Relaxed structures: I4/mmm Ca4Sb2O(001) on R-3m Ba2PCl(10-14)

2 cells of Ca4Sb2O(001) on 1 of Ba2PCl(10-14), with [010] along [1-210]; the film is strained by −0.7% and −2.0% in the plane and +0.9% along its normal. The learned potential PET-MAD placed the film on the substrate, for up to three pairs of terminations. DFT then relaxed up to 6 Å on each side of the interface, with the rest of the substrate held and the rest of the film rigid, and the same atoms of each slab alone.

The interface (14 Ba, 24 Ca, 7 Cl, 6 O, 7 P and 12 Sb atoms), relaxed in r2SCAN+rVV10:
70
Lattice="4.6446 0 0 0 9.1735 0 0 0 57.6" pbc="T T F"
Ba 2.32 2.247 6.652
P 4.64 4.255 6.772
Ba 2.319 6.428 6.829
Cl 0.004 8.939 6.755
Cl 2.324 2.025 9.917
Ba 4.641 4.469 9.868
P 2.32 6.609 9.955
Ba 0 8.75 10.068
Ba 2.322 6.79 13.132
Cl 0 4.354 13.235
P 0 8.941 13.235
Ba 2.322 1.918 13.338
Ba 0 9.142 16.395
P 2.322 2.119 16.498
Cl 2.322 6.706 16.498
Ba 0 4.269 16.601
Ba 2.322 2.32 19.659
P 0 4.47 19.761
Cl 0 9.057 19.761
Ba 2.322 6.621 19.864
Ba 4.639 4.651 22.929
Cl 2.317 2.21 23.004
P 2.316 6.785 23.017
Ba 4.638 8.932 23.125
Ba 2.311 7 26.229
P 4.633 0.042 26.252
Ba 2.311 2.129 26.32
Cl 4.633 4.535 26.401
Ca 4.631 9.141 29.107
Ca 4.63 4.563 29.432
Sb 2.308 2.268 29.744
Sb 2.308 6.847 29.735
O 4.63 4.557 31.92
Ca 4.63 2.242 32.032
Ca 2.308 4.559 32.036
Ca 4.63 6.873 32.028
Ca 2.308 9.142 32.029
O 4.63 9.144 32.164
Sb 2.308 2.264 34.305
Sb 2.308 6.851 34.305
Ca 4.63 4.558 34.744
Ca 4.63 9.144 34.744
Ca 2.308 2.264 37.491
Ca 2.308 6.851 37.491
Sb 4.63 4.558 37.93
Sb 4.63 9.145 37.93
O 2.308 2.264 40.217
Ca 4.63 2.264 40.216
Ca 2.308 4.558 40.216
O 2.308 6.851 40.217
Ca 4.63 6.851 40.216
Ca 2.308 9.144 40.216
Sb 4.63 4.557 42.503
Sb 4.63 9.144 42.503
Ca 2.308 2.264 42.941
Ca 2.308 6.851 42.941
Ca 4.63 4.558 45.688
Ca 4.63 9.144 45.688
Sb 2.308 2.264 46.127
Sb 2.308 6.851 46.127
Ca 4.631 2.263 48.411
Ca 2.306 4.555 48.415
Ca 4.631 6.85 48.411
Ca 2.306 9.142 48.415
O 4.63 4.556 48.473
O 4.63 9.143 48.473
Sb 2.305 2.265 50.722
Sb 2.305 6.852 50.722
Ca 4.63 4.557 50.971
Ca 4.63 9.144 50.971

The strained slab of I4/mmm Ca4Sb2O(001) alone (24 Ca, 6 O and 12 Sb atoms), relaxed in r2SCAN+rVV10:
42
Lattice="4.6446 0 0 0 9.1735 0 0 0 34.56" pbc="T T F"
Ca 4.628 4.553 6.514
Ca 4.627 9.141 6.514
Sb 2.303 2.26 6.769
Sb 2.304 6.849 6.77
O 4.628 4.553 9.011
O 4.629 9.14 9.017
Ca 4.628 2.259 9.083
Ca 2.307 4.553 9.077
Ca 4.629 6.847 9.085
Ca 2.307 9.14 9.08
Sb 2.306 2.261 11.38
Sb 2.306 6.848 11.38
Ca 4.628 4.555 11.819
Ca 4.628 9.141 11.819
Ca 2.306 2.261 14.565
Ca 2.306 6.848 14.565
Sb 4.628 4.555 15.005
Sb 4.628 9.142 15.005
O 2.306 2.261 17.291
Ca 4.628 2.262 17.291
Ca 2.306 4.555 17.291
O 2.306 6.848 17.291
Ca 4.628 6.848 17.291
Ca 2.306 9.141 17.291
Sb 4.628 4.554 19.577
Sb 4.628 9.141 19.577
Ca 2.306 2.261 20.016
Ca 2.306 6.848 20.016
Ca 4.628 4.555 22.763
Ca 4.628 9.142 22.763
Sb 2.306 2.261 23.202
Sb 2.306 6.848 23.202
Ca 4.63 2.26 25.485
Ca 2.304 4.552 25.49
O 4.628 4.553 25.547
Ca 4.63 6.847 25.485
Ca 2.304 9.139 25.49
O 4.628 9.14 25.547
Sb 2.303 2.262 27.797
Sb 2.303 6.849 27.797
Ca 4.628 4.554 28.046
Ca 4.628 9.141 28.046
